Relaxed structures: In0.5625Ga0.4375As/In0.125Al0.6875Ga0.1875As0.6875Sb0.3125 on InP(001)

Each layer is strained to the substrate's lattice, and an alloy is one quasirandom cell.

A superlattice of the two layers (Al17As40Ga15In16Sb8), relaxed in r2SCAN:
96
Lattice="8.3226 0 0 0 8.3226 0 0 0 35.2373" pbc="T T T"
In 8.262 4.176 0.716
Ga 4.236 4.225 0.813
In 8.246 8.299 0.789
In 4.228 8.258 0.872
As 2.157 4.263 2.145
As 6.179 4.158 2.318
As 2.055 8.218 2.321
As 6.262 0.011 2.498
In 2.091 2.137 3.707
Ga 2.076 6.179 3.689
Ga 6.245 6.187 3.74
Ga 6.234 2.143 3.769
As 0.007 6.135 5.085
As 4.152 6.149 5.072
As 4.256 2.177 5.2
As 8.23 2.186 5.189
Ga 4.19 4.205 6.582
Ga 8.29 4.197 6.595
In 4.191 8.284 6.602
In 8.284 8.288 6.618
As 2.084 4.168 7.897
As 6.235 4.266 8.016
As 2.091 0.01 8.117
As 6.22 8.221 8.233
In 6.22 2.146 9.601
In 2.104 2.16 9.581
In 2.104 6.179 9.572
Ga 6.223 6.178 9.586
As 8.225 6.203 10.993
As 0.011 2.103 11.125
As 4.26 6.121 11.087
As 4.151 2.209 11.211
Ga 4.188 4.205 12.644
In 4.177 8.289 12.584
In 8.296 8.27 12.592
In 8.302 4.202 12.656
As 6.142 4.171 14.147
As 2.183 4.276 14.098
As 2.079 8.21 14.143
As 6.232 8.319 14.184
Ga 6.219 2.086 15.503
Ga 6.203 6.242 15.519
In 2.092 2.09 15.577
Ga 2.115 6.236 15.593
As 8.272 6.226 16.897
As 4.306 2.068 17.017
As 8.168 2.091 16.984
As 4.207 6.259 16.981
Al 4.313 4.168 18.33
Al 8.171 4.188 18.309
Al 8.171 8.291 18.282
Ga 4.292 0 18.385
Sb 2.044 0.059 19.738
Sb 2.077 4.094 19.695
As 6.246 4.202 19.854
As 6.277 8.285 19.875
Al 6.309 2.095 21.195
Al 6.247 6.229 21.32
Al 1.979 2.1 21.354
In 2.097 6.219 21.431
As 8.269 2.191 22.697
Sb 4.181 2.076 22.795
As 8.205 6.151 22.815
As 4.291 6.238 22.856
In 8.305 0.042 24.222
Al 8.294 4.141 24.221
Al 4.187 4.261 24.301
Ga 4.192 8.228 24.292
As 2.067 4.178 25.629
As 6.258 4.162 25.647
As 2.166 8.307 25.712
As 6.165 8.319 25.733
Al 2.199 2.098 27.046
Al 6.146 2.096 27.013
Al 6.323 6.225 27.021
Ga 2.007 6.228 27.084
As 4.21 2.103 28.513
Sb 8.301 2.068 28.498
As 8.281 6.245 28.501
Sb 4.19 6.22 28.556
Ga 4.265 0.103 29.987
Al 4.279 4.04 30.035
Al 8.205 4.263 29.964
Al 8.208 8.211 29.991
Sb 2.086 0.057 31.441
Sb 2.054 4.093 31.431
As 6.268 4.168 31.495
As 6.237 8.303 31.495
Al 6.334 2.077 32.863
Al 6.214 6.23 32.928
Al 1.945 2.082 33.071
In 2.16 6.229 33.151
As 8.245 2.052 34.408
Sb 4.193 2.151 34.447
As 8.18 6.262 34.395
As 4.356 6.16 34.558
